Relaxed structures from a DFT study of the reaction Cl* + H* → HCl(g) (recombinative desorption) with one atom from each of two neighbouring top atoms that aren't dimerised (GeH-Cl and GeH-H) on otherwise H-covered Ge(001)-2×1, strained by +1.5% in its plane

They can include metastable forms and reference structures, such as a clean host or a free molecule. Learned potentials proposed many of the starting structures, and made any amorphous part.

A slab (Ge112H48), relaxed in r2SCAN+rVV10 with the first 64 atoms held:
160
Lattice="16.241 0 0 0 16.241 0 0 0 25" pbc="T T F"
H 2.03 0.848 6
H 6.09 0.848 6
H 10.151 0.848 6
H 14.211 0.848 6
H 2.03 3.212 6
H 6.09 3.212 6
H 10.151 3.212 6
H 14.211 3.212 6
H 2.03 4.908 6
H 6.09 4.908 6
H 10.151 4.908 6
H 14.211 4.908 6
H 2.03 7.272 6
H 6.09 7.272 6
H 10.151 7.272 6
H 14.211 7.272 6
H 2.03 8.969 6
H 6.09 8.969 6
H 10.151 8.969 6
H 14.211 8.969 6
H 2.03 11.333 6
H 6.09 11.333 6
H 10.151 11.333 6
H 14.211 11.333 6
H 2.03 13.029 6
H 6.09 13.029 6
H 10.151 13.029 6
H 14.211 13.029 6
H 2.03 15.393 6
H 6.09 15.393 6
H 10.151 15.393 6
H 14.211 15.393 6
Ge 2.03 2.03 6.987
Ge 6.09 2.03 6.987
Ge 10.151 2.03 6.987
Ge 14.211 2.03 6.987
Ge 2.03 6.09 6.987
Ge 6.09 6.09 6.987
Ge 10.151 6.09 6.987
Ge 14.211 6.09 6.987
Ge 2.03 10.151 6.987
Ge 6.09 10.151 6.987
Ge 10.151 10.151 6.987
Ge 14.211 10.151 6.987
Ge 2.03 14.211 6.987
Ge 6.09 14.211 6.987
Ge 10.151 14.211 6.987
Ge 14.211 14.211 6.987
Ge 0 2.03 8.387
Ge 4.06 2.03 8.387
Ge 8.12 2.03 8.387
Ge 12.181 2.03 8.387
Ge 0 6.09 8.387
Ge 4.06 6.09 8.387
Ge 8.12 6.09 8.387
Ge 12.181 6.09 8.387
Ge 0 10.151 8.387
Ge 4.06 10.151 8.387
Ge 8.12 10.151 8.387
Ge 12.181 10.151 8.387
Ge 0 14.211 8.387
Ge 4.06 14.211 8.387
Ge 8.12 14.211 8.387
Ge 12.181 14.211 8.387
Ge 4.092 0 9.779
Ge 8.088 0 9.779
Ge 12.213 0 9.779
Ge 16.209 0 9.779
Ge 4.092 4.06 9.779
Ge 8.088 4.06 9.779
Ge 12.213 4.06 9.779
Ge 16.209 4.06 9.779
Ge 4.092 8.12 9.779
Ge 8.088 8.12 9.779
Ge 12.213 8.121 9.78
Ge 16.209 8.121 9.78
Ge 4.093 12.181 9.779
Ge 8.088 12.181 9.78
Ge 12.213 12.181 9.779
Ge 16.209 12.181 9.779
Ge 2.03 0 11.085
Ge 10.151 0 11.084
Ge 2.03 4.06 11.085
Ge 10.151 4.06 11.084
Ge 2.03 8.12 11.084
Ge 10.15 8.121 11.085
Ge 2.03 12.181 11.084
Ge 10.151 12.18 11.084
Ge 6.09 0 11.268
Ge 14.211 0 11.267
Ge 6.09 4.06 11.267
Ge 14.211 4.06 11.267
Ge 6.09 8.121 11.267
Ge 14.211 8.121 11.268
Ge 6.09 12.181 11.268
Ge 14.211 12.181 11.268
Ge 2.03 2.03 12.428
Ge 10.15 2.03 12.428
Ge 2.03 6.091 12.428
Ge 10.151 6.091 12.427
Ge 2.03 10.15 12.427
Ge 10.151 10.15 12.428
Ge 2.03 14.211 12.428
Ge 10.151 14.211 12.427
Ge 6.09 2.031 12.718
Ge 14.21 2.03 12.718
Ge 6.09 6.09 12.718
Ge 14.211 6.09 12.718
Ge 6.09 10.15 12.718
Ge 14.211 10.151 12.718
Ge 6.09 14.211 12.718
Ge 14.211 14.211 12.718
Ge 0.129 2.03 13.983
Ge 3.93 2.03 13.983
Ge 8.25 2.031 13.984
Ge 12.051 2.031 13.983
Ge 0.129 6.09 13.983
Ge 3.931 6.091 13.984
Ge 8.25 6.091 13.983
Ge 12.051 6.09 13.983
Ge 0.13 10.151 13.983
Ge 3.93 10.151 13.983
Ge 8.249 10.15 13.983
Ge 12.051 10.15 13.984
Ge 0.13 14.211 13.984
Ge 3.931 14.21 13.983
Ge 8.25 14.211 13.982
Ge 12.051 14.211 13.983
Ge 0.779 0.001 15.223
Ge 3.282 0 15.222
Ge 8.899 0 15.221
Ge 11.401 0 15.221
Ge 0.777 4.06 15.222
Ge 3.281 4.06 15.222
Ge 8.899 4.061 15.222
Ge 11.402 4.061 15.221
Ge 0.778 8.12 15.222
Ge 3.281 8.121 15.222
Ge 8.899 8.12 15.223
Ge 11.402 8.12 15.223
Ge 0.779 12.181 15.222
Ge 3.282 12.181 15.222
Ge 8.899 12.181 15.221
Ge 11.401 12.181 15.222
H 0.265 0 16.674
H 3.796 0.001 16.674
H 8.384 -0.001 16.672
H 11.914 0.001 16.673
H 0.263 4.06 16.674
H 3.795 4.061 16.673
H 8.387 4.062 16.674
H 11.916 4.061 16.673
H 0.265 8.12 16.673
H 3.795 8.123 16.673
H 8.386 8.119 16.674
H 11.915 8.119 16.674
H 0.265 12.179 16.674
H 3.795 12.18 16.673
H 8.385 12.183 16.672
H 11.914 12.182 16.673
